Relaxed structures: P63mc AlN(0001)A on P-3m1 MgO2H2(0001)

4 cells of AlN(0001)A on 4 of MgO2H2(0001), with [2-1-10] along [11-20]; the film is strained by +0.6% and +0.6% in the plane and −0.4% along its normal. The learned potential PET-MAD placed the film on the substrate, for up to three pairs of terminations. DFT then relaxed up to 6 Å on each side of the interface, with the rest of the substrate held and the rest of the film rigid, and the same atoms of each slab alone.

The interface (36 Al, 32 H, 16 Mg, 36 N and 32 O atoms), relaxed in r2SCAN+rVV10:
152
Lattice="6.2395 0 0 -3.1197 5.4035 0 0 0 53.76" pbc="T T F"
H 1.571 0.891 6.844
H 4.691 0.891 6.844
H 0.011 3.593 6.844
H 3.131 3.593 6.844
O 1.565 0.896 7.799
O 4.685 0.896 7.799
O 0.005 3.598 7.799
O 3.125 3.598 7.799
Mg -1.555 2.698 8.823
Mg 1.565 2.698 8.823
Mg -3.115 5.399 8.823
Mg 0.005 5.399 8.823
O 0.007 1.796 9.869
O 3.126 1.796 9.869
O -1.553 4.498 9.869
O 1.567 4.498 9.869
H 0.002 1.798 10.828
H 3.122 1.798 10.828
H -1.558 4.5 10.828
H 1.562 4.5 10.828
H 1.56 0.901 11.449
H 4.68 0.901 11.449
H 0 3.602 11.449
H 3.12 3.602 11.449
O 1.56 0.901 12.414
O 4.68 0.901 12.414
O 0 3.602 12.414
O 3.12 3.602 12.414
Mg 0 0 13.452
Mg 3.12 0 13.452
Mg -1.56 2.702 13.452
Mg 1.56 2.702 13.452
O 0 1.801 14.489
O 3.12 1.801 14.489
O -1.56 4.503 14.489
O 1.56 4.503 14.489
H 0 1.801 15.454
H 3.12 1.801 15.454
H -1.56 4.503 15.454
H 1.56 4.503 15.454
H 1.56 0.901 16.023
H 4.68 0.901 16.023
H 0 3.602 16.023
H 3.12 3.602 16.023
O 1.56 0.901 16.987
O 4.68 0.901 16.987
O 0 3.602 16.987
O 3.12 3.602 16.987
Mg 0 0 18.025
Mg 3.12 0 18.025
Mg -1.56 2.702 18.025
Mg 1.56 2.702 18.025
O 0 1.801 19.063
O 3.12 1.801 19.063
O -1.56 4.503 19.063
O 1.56 4.503 19.063
H -0.015 1.792 20.024
H 3.103 1.846 20.023
H -1.535 4.514 20.024
H 1.594 4.471 20.023
H 4.589 0.852 20.542
H 3.163 3.623 20.647
H 1.628 0.904 20.708
H 0.043 3.655 20.711
O 4.662 0.889 21.499
O 3.148 3.615 21.609
O 1.59 0.892 21.669
O 0.01 3.627 21.671
Mg 6.187 0.05 22.55
Mg 4.698 2.628 22.556
Mg 3.196 0.041 22.697
Mg 1.579 2.708 22.774
O -0.048 1.769 23.64
O 3.181 1.848 23.758
O 1.639 4.526 23.758
O -1.675 4.431 23.865
H 3.711 3.953 23.971
H -0.428 1.547 24.511
Al 3.29 1.857 25.529
Al 1.7 4.614 25.529
Al -1.458 4.555 25.692
H 0.886 1.31 25.902
H 0.027 2.805 25.898
N 1.774 0.923 26.22
N 4.755 0.939 26.161
N 3.227 3.658 26.176
N 0.133 3.767 26.219
Al 4.84 0.987 28.009
Al 1.72 0.986 28.122
Al 0.16 3.687 28.122
Al 3.251 3.671 28.079
N 0.155 1.884 28.668
N 3.28 1.881 28.682
N -1.417 4.578 28.677
N 1.715 4.592 28.682
Al 0.149 1.88 30.563
Al 3.279 1.882 30.566
Al -1.41 4.582 30.571
Al 1.716 4.59 30.566
N 1.713 0.982 31.162
N 4.833 0.982 31.162
N 0.153 3.684 31.162
N 3.273 3.684 31.162
Al 1.713 0.982 33.061
Al 4.833 0.982 33.061
Al 0.153 3.684 33.061
Al 3.273 3.684 33.061
N 0.153 1.883 33.64
N 3.273 1.883 33.64
N -1.406 4.584 33.64
N 1.713 4.584 33.64
Al 0.154 1.883 35.539
Al 3.273 1.883 35.539
Al -1.406 4.584 35.539
Al 1.713 4.584 35.539
N 1.713 0.982 36.117
N 4.833 0.982 36.117
N 0.153 3.684 36.117
N 3.273 3.684 36.117
Al 1.713 0.982 38.016
Al 4.833 0.982 38.016
Al 0.153 3.684 38.016
Al 3.273 3.684 38.016
N 0.153 1.883 38.594
N 3.273 1.883 38.594
N -1.406 4.584 38.594
N 1.713 4.584 38.594
Al 0.154 1.883 40.493
Al 3.273 1.883 40.493
Al -1.406 4.584 40.493
Al 1.713 4.584 40.493
N 1.713 0.982 41.072
N 4.833 0.982 41.072
N 0.153 3.684 41.072
N 3.273 3.684 41.072
Al 1.706 0.987 42.967
Al 4.847 0.986 42.968
Al 0.154 3.669 42.966
Al 3.273 3.683 42.951
N 3.276 1.872 43.496
N -1.395 4.588 43.494
N 1.703 4.587 43.495
N 0.158 1.881 43.701
Al 3.27 1.987 45.361
Al -1.497 4.532 45.359
Al 1.803 4.535 45.359
Al 0.153 1.881 45.711
N 3.273 3.684 45.865
N 1.824 0.916 46.109
N 4.719 0.921 46.112
N 0.155 3.812 46.113
Al 3.272 0.08 46.95

The strained slab of P63mc AlN(0001)A alone (36 Al and 36 N atoms), relaxed in r2SCAN+rVV10:
72
Lattice="6.2395 0 0 -3.1197 5.4035 0 0 0 34.56" pbc="T T F"
Al 3.284 1.843 6.792
Al -1.358 4.611 6.792
Al 1.691 4.608 6.791
N 1.763 0.964 7.024
N 4.806 0.963 7.023
N 0.166 3.734 7.023
N 3.286 3.687 7
Al 1.685 1.009 8.871
Al 4.886 1.008 8.872
Al 0.166 3.64 8.872
Al 3.286 3.687 8.989
N 0.166 1.886 9.537
N 3.286 1.888 9.483
N -1.395 4.587 9.483
N 1.728 4.587 9.484
Al 0.167 1.885 11.4
Al 3.286 1.881 11.386
Al -1.389 4.59 11.386
Al 1.722 4.59 11.386
N 1.726 0.985 11.978
N 4.846 0.985 11.978
N 0.167 3.687 11.978
N 3.286 3.687 11.978
Al 1.726 0.985 13.877
Al 4.846 0.985 13.877
Al 0.167 3.687 13.877
Al 3.286 3.687 13.877
N 0.167 1.885 14.456
N 3.286 1.885 14.456
N -1.393 4.587 14.456
N 1.726 4.587 14.456
Al 0.166 1.886 16.355
Al 3.286 1.886 16.355
Al -1.393 4.587 16.355
Al 1.726 4.587 16.355
N 1.726 0.985 16.933
N 4.846 0.985 16.933
N 0.167 3.687 16.933
N 3.286 3.687 16.933
Al 1.726 0.985 18.832
Al 4.846 0.985 18.832
Al 0.167 3.687 18.832
Al 3.286 3.687 18.832
N 0.167 1.885 19.41
N 3.286 1.885 19.41
N -1.393 4.587 19.41
N 1.726 4.587 19.41
Al 0.166 1.886 21.309
Al 3.286 1.886 21.309
Al -1.393 4.587 21.309
Al 1.726 4.587 21.309
N 1.726 0.985 21.888
N 4.846 0.985 21.888
N 0.167 3.687 21.888
N 3.286 3.687 21.888
Al 1.719 0.99 23.783
Al 4.86 0.989 23.784
Al 0.167 3.672 23.782
Al 3.286 3.686 23.767
N 3.289 1.875 24.312
N -1.382 4.591 24.31
N 1.716 4.59 24.311
N 0.171 1.884 24.517
Al 3.283 1.99 26.177
Al -1.484 4.535 26.175
Al 1.816 4.538 26.175
Al 0.166 1.883 26.527
N 3.286 3.687 26.681
N 1.837 0.919 26.925
N 4.732 0.924 26.928
N 0.168 3.815 26.93
Al 3.285 0.083 27.766
